Relaxed surfaces of W (Im-3m)

Miller indices refer to the conventional cell with roughly a = 3.2 Å. A slab's termination, or an adsorbate's site, needn't be the most stable one. Unless it was free, the lattice is the bulk crystal's, which may come from another functional.

A (110) slab with H added as an adsorbate (HW16), relaxed in RPBE with the first 8 atoms held:
17
Lattice="5.537 0 0 -1.8457 5.2203 0 0 0 21.5214" pbc="T T F"
W 0 0 6.193
W 2.768 0 6.193
W -0.923 2.61 6.193
W 1.846 2.61 6.193
W 0.923 1.305 8.375
W 3.691 1.305 8.375
W 0 3.915 8.375
W 2.768 3.915 8.375
W -0.917 2.606 10.648
W 0.002 0 10.655
W 1.846 2.608 10.655
W 0.925 5.219 10.651
W 0.911 1.313 12.848
W 2.781 3.906 12.826
W 3.718 1.307 12.855
W 0.007 3.89 12.855
H 2.223 0.385 13.919

A (110) slab with H added as an adsorbate (HW16), relaxed in RPBE with the first 8 atoms held:
17
Lattice="5.537 0 0 -1.8457 5.2203 0 0 0 21.5214" pbc="T T F"
W 0 0 6.193
W 2.768 0 6.193
W -0.923 2.61 6.193
W 1.846 2.61 6.193
W 0.923 1.305 8.375
W 3.691 1.305 8.375
W 0 3.915 8.375
W 2.768 3.915 8.375
W 2.757 0.008 10.648
W -1.834 5.211 10.649
W -0.917 2.608 10.653
W 1.841 2.612 10.654
W 3.67 1.295 12.807
W 2.795 3.924 12.808
W 0.935 1.317 12.881
W -0.01 3.901 12.879
H 0.497 2.625 14.195

A (110) slab with H added as an adsorbate (HW16), relaxed in RPBE with the first 8 atoms held:
17
Lattice="5.537 0 0 -1.8457 5.2203 0 0 0 21.5214" pbc="T T F"
W 0 0 6.193
W 2.768 0 6.193
W -0.923 2.61 6.193
W 1.846 2.61 6.193
W 0.923 1.305 8.375
W 3.691 1.305 8.375
W 0 3.915 8.375
W 2.768 3.915 8.375
W 1.852 2.619 10.632
W 3.685 5.211 10.632
W 2.751 0.012 10.661
W -0.905 2.598 10.661
W 3.691 1.305 12.832
W 0 3.915 12.832
W 2.768 3.915 12.791
W 0.923 1.305 12.954
H 0.923 1.305 14.716

A (110) slab with OH added as an adsorbate (HOW16), relaxed in RPBE with the first 8 atoms held:
18
Lattice="5.537 0 0 -1.8457 5.2203 0 0 0 21.5214" pbc="T T F"
W 0 0 6.193
W 2.768 0 6.193
W -0.923 2.61 6.193
W 1.846 2.61 6.193
W 0.923 1.305 8.375
W 3.691 1.305 8.375
W 0 3.915 8.375
W 2.768 3.915 8.375
W 1.862 2.596 10.648
W 2.751 0.014 10.657
W 5.532 0.011 10.654
W -0.912 2.597 10.655
W 2.758 3.868 12.764
W 0.011 3.951 12.788
W 0.947 1.291 12.918
W 3.686 1.332 12.921
O -0.458 1.342 14.578
H 5.147 0.515 15.09

A (110) slab with OH added as an adsorbate (HOW16), relaxed in RPBE with the first 8 atoms held:
18
Lattice="5.537 0 0 -1.8457 5.2203 0 0 0 21.5214" pbc="T T F"
W 0 0 6.193
W 2.768 0 6.193
W -0.923 2.61 6.193
W 1.846 2.61 6.193
W 0.923 1.305 8.375
W 3.691 1.305 8.375
W 0 3.915 8.375
W 2.768 3.915 8.375
W -0.911 2.602 10.626
W 0.01 0.002 10.664
W 1.847 2.6 10.664
W 0.926 5.218 10.656
W 2.837 3.867 12.789
W 3.746 1.276 12.883
W 0.841 1.363 12.866
W 0.046 3.873 12.883
O 2.142 0.443 14.301
H 2.026 0.525 15.262

A (110) slab with OH added as an adsorbate (HOW16), relaxed in RPBE with the first 8 atoms held:
18
Lattice="5.537 0 0 -1.8457 5.2203 0 0 0 21.5214" pbc="T T F"
W 0 0 6.193
W 2.768 0 6.193
W -0.923 2.61 6.193
W 1.846 2.61 6.193
W 0.923 1.305 8.375
W 3.691 1.305 8.375
W 0 3.915 8.375
W 2.768 3.915 8.375
W 1.846 2.61 10.638
W 3.689 5.218 10.629
W 2.735 0.022 10.667
W -0.892 2.586 10.668
W 3.693 1.309 12.789
W 0 3.923 12.789
W 2.77 3.921 12.764
W 0.925 1.312 13.158
O 0.899 1.301 15.082
H 1.38 2.005 15.549
